Relaxed structures from a DFT study of N2 adsorbed on Mo(110)

They can include metastable forms and reference structures, such as a clean host or a free molecule. Learned potentials proposed many of the starting structures, and made any amorphous part.

A slab (Mo64N2), relaxed in rev-vdW-DF2 with the first 32 atoms held:
66
Lattice="10.9074 0 0 -3.6358 10.2836 0 0 0 22.5" pbc="T T F"
Mo 0 0 6
Mo 2.727 0 6
Mo 5.454 0 6
Mo 8.181 0 6
Mo -0.909 2.571 6
Mo 1.818 2.571 6
Mo 4.545 2.571 6
Mo 7.272 2.571 6
Mo -1.818 5.142 6
Mo 0.909 5.142 6
Mo 3.636 5.142 6
Mo 6.363 5.142 6
Mo -2.727 7.713 6
Mo 0 7.713 6
Mo 2.727 7.713 6
Mo 5.454 7.713 6
Mo 0.909 1.285 8.226
Mo 3.636 1.285 8.226
Mo 6.363 1.285 8.226
Mo 9.089 1.285 8.226
Mo 0 3.856 8.226
Mo 2.727 3.856 8.226
Mo 5.454 3.856 8.226
Mo 8.181 3.856 8.226
Mo -0.909 6.427 8.226
Mo 1.818 6.427 8.226
Mo 4.545 6.427 8.226
Mo 7.272 6.427 8.226
Mo -1.818 8.998 8.226
Mo 0.909 8.998 8.226
Mo 3.636 8.998 8.226
Mo 6.363 8.998 8.226
Mo 6.378 5.163 10.437
Mo -0.924 10.263 10.437
Mo 5.444 0.003 10.482
Mo 8.177 0.003 10.462
Mo 10.901 0.003 10.462
Mo -0.909 2.571 10.454
Mo 1.825 2.563 10.482
Mo 4.545 2.571 10.47
Mo 7.265 2.579 10.483
Mo -1.812 5.139 10.462
Mo 0.912 5.139 10.462
Mo 3.646 5.138 10.482
Mo -2.727 7.713 10.467
Mo 0.005 7.708 10.462
Mo 2.727 7.713 10.454
Mo 5.449 7.717 10.462
Mo 3.587 1.216 12.613
Mo 0.866 1.283 12.599
Mo 9.093 1.286 12.611
Mo -0.004 3.855 12.611
Mo 5.502 3.926 12.613
Mo 8.223 3.859 12.598
Mo -0.909 6.427 12.601
Mo 1.818 6.431 12.61
Mo 7.261 6.412 12.58
Mo 4.533 6.468 12.599
Mo -1.807 9.014 12.58
Mo 0.921 8.957 12.598
Mo 3.636 8.995 12.611
Mo 6.362 8.999 12.601
Mo 6.412 1.251 12.679
Mo 2.677 3.891 12.678
N 5.079 2.192 13.934
N 4.008 2.952 13.935

A slab (Mo64N2), relaxed in rev-vdW-DF2 with the first 32 atoms held:
66
Lattice="10.9074 0 0 -3.6358 10.2836 0 0 0 22.5" pbc="T T F"
Mo 0 0 6
Mo 2.727 0 6
Mo 5.454 0 6
Mo 8.181 0 6
Mo -0.909 2.571 6
Mo 1.818 2.571 6
Mo 4.545 2.571 6
Mo 7.272 2.571 6
Mo -1.818 5.142 6
Mo 0.909 5.142 6
Mo 3.636 5.142 6
Mo 6.363 5.142 6
Mo -2.727 7.713 6
Mo 0 7.713 6
Mo 2.727 7.713 6
Mo 5.454 7.713 6
Mo 0.909 1.285 8.226
Mo 3.636 1.285 8.226
Mo 6.363 1.285 8.226
Mo 9.089 1.285 8.226
Mo 0 3.856 8.226
Mo 2.727 3.856 8.226
Mo 5.454 3.856 8.226
Mo 8.181 3.856 8.226
Mo -0.909 6.427 8.226
Mo 1.818 6.427 8.226
Mo 4.545 6.427 8.226
Mo 7.272 6.427 8.226
Mo -1.818 8.998 8.226
Mo 0.909 8.998 8.226
Mo 3.636 8.998 8.226
Mo 6.363 8.998 8.226
Mo -0.018 7.704 10.438
Mo 8.177 0.002 10.489
Mo 1.817 2.571 10.455
Mo 4.543 2.575 10.457
Mo 7.262 2.577 10.456
Mo 9.995 2.563 10.476
Mo 0.91 5.139 10.469
Mo 3.639 5.144 10.457
Mo 6.365 5.141 10.457
Mo 9.089 5.139 10.467
Mo 2.712 7.712 10.462
Mo 5.459 7.71 10.456
Mo 8.179 7.711 10.453
Mo -3.63 10.28 10.458
Mo -0.907 10.278 10.467
Mo 1.818 10.278 10.47
Mo 0.896 1.289 12.614
Mo 9.108 1.275 12.597
Mo 3.545 1.361 12.588
Mo 5.47 3.825 12.603
Mo -0.001 3.861 12.592
Mo 2.733 3.861 12.612
Mo 8.175 3.866 12.598
Mo 1.824 6.417 12.575
Mo 7.275 6.426 12.601
Mo -0.898 6.453 12.591
Mo 4.55 6.451 12.604
Mo -1.796 9.011 12.607
Mo 6.454 8.978 12.611
Mo 6.3 1.33 12.673
Mo 3.776 8.945 12.658
Mo 0.922 9.047 12.679
N 2.235 9.819 13.964
N 6.995 0.054 14.302
